Relaxed structures: In0.5Ga0.5As0.8125P0.1875/In0.75Ga0.25As0.3125P0.6875 on InP(001)

Each layer is strained to the substrate's lattice, and an alloy is one quasirandom cell.

A superlattice of the two layers (As28Ga18In30P20), relaxed in r2SCAN:
96
Lattice="8.3226 0 0 0 8.3226 0 0 0 34.6508" pbc="T T T"
Ga 4.18 4.204 0.648
Ga 8.308 4.172 0.654
Ga 4.213 8.259 0.679
In 8.283 8.306 0.731
As 2.084 4.188 1.96
As 6.241 4.258 2.031
P 6.124 8.208 2.126
As 2.207 8.302 2.081
In 2.143 2.123 3.547
In 6.183 2.061 3.499
Ga 6.241 6.249 3.507
In 2.07 6.206 3.604
P 8.184 6.247 4.897
As 8.312 2.065 5.002
As 4.288 6.144 5.021
As 4.178 2.181 5.175
Ga 4.215 4.219 6.537
In 8.271 4.23 6.461
In 8.27 8.243 6.48
In 4.199 8.27 6.555
As 2.167 4.281 7.905
As 6.158 4.175 8.03
As 2.052 8.195 8.027
As 6.26 8.311 8.148
In 2.117 2.107 9.399
Ga 6.218 2.116 9.417
Ga 2.067 6.203 9.438
Ga 6.263 6.205 9.446
P 8.319 6.135 10.698
As 8.22 2.185 10.798
As 4.175 6.244 10.812
As 4.279 2.068 10.921
Ga 8.285 4.24 12.131
Ga 4.203 4.2 12.204
In 8.252 8.249 12.155
Ga 4.256 8.272 12.257
As 2.059 4.176 13.448
As 2.159 0.002 13.535
As 6.268 4.281 13.582
P 6.184 8.205 13.677
In 2.07 2.115 15.05
In 6.25 2.072 15.038
In 2.043 6.225 15.06
Ga 6.274 6.257 15.067
As 4.25 6.217 16.468
P 8.224 6.232 16.462
As 4.159 2.118 16.597
As 8.322 2.106 16.631
In 8.306 8.229 18.038
In 4.166 8.284 18.046
In 4.138 4.217 18.134
In 0.01 4.273 18.122
P 2.09 4.278 19.648
As 2.078 8.229 19.6
As 6.235 8.232 19.617
As 6.223 4.262 19.684
Ga 2.143 6.232 21.018
In 2.093 2.109 21.065
In 6.23 2.058 21.099
Ga 6.172 6.274 21.068
As 0.005 6.244 22.311
P 4.15 6.335 22.39
P 8.32 2.091 22.512
P 4.165 1.982 22.577
In 4.178 4.215 23.861
In 8.298 4.189 23.92
Ga 4.167 8.267 23.853
In 8.308 8.306 23.909
P 2.196 8.304 25.203
P 2.095 4.17 25.301
P 6.123 8.211 25.289
P 6.219 4.272 25.387
In 2.147 2.05 26.69
In 6.178 2.062 26.706
In 2.099 6.266 26.712
Ga 6.208 6.258 26.711
P 8.221 6.261 28.044
P 4.254 6.247 28.087
As 0.01 2.072 28.2
P 4.154 2.079 28.229
In 4.137 4.211 29.612
In 4.181 8.277 29.618
In 0.029 4.266 29.65
In 8.305 8.226 29.654
P 2.11 4.269 31.157
As 6.22 4.254 31.164
As 2.097 8.219 31.192
As 6.229 8.228 31.223
In 2.108 2.132 32.613
In 6.228 2.102 32.64
Ga 2.161 6.187 32.568
Ga 6.171 6.217 32.606
As 0.008 6.156 33.86
P 4.165 6.231 33.947
P 4.177 2.069 34.134
P 0 2.168 34.054
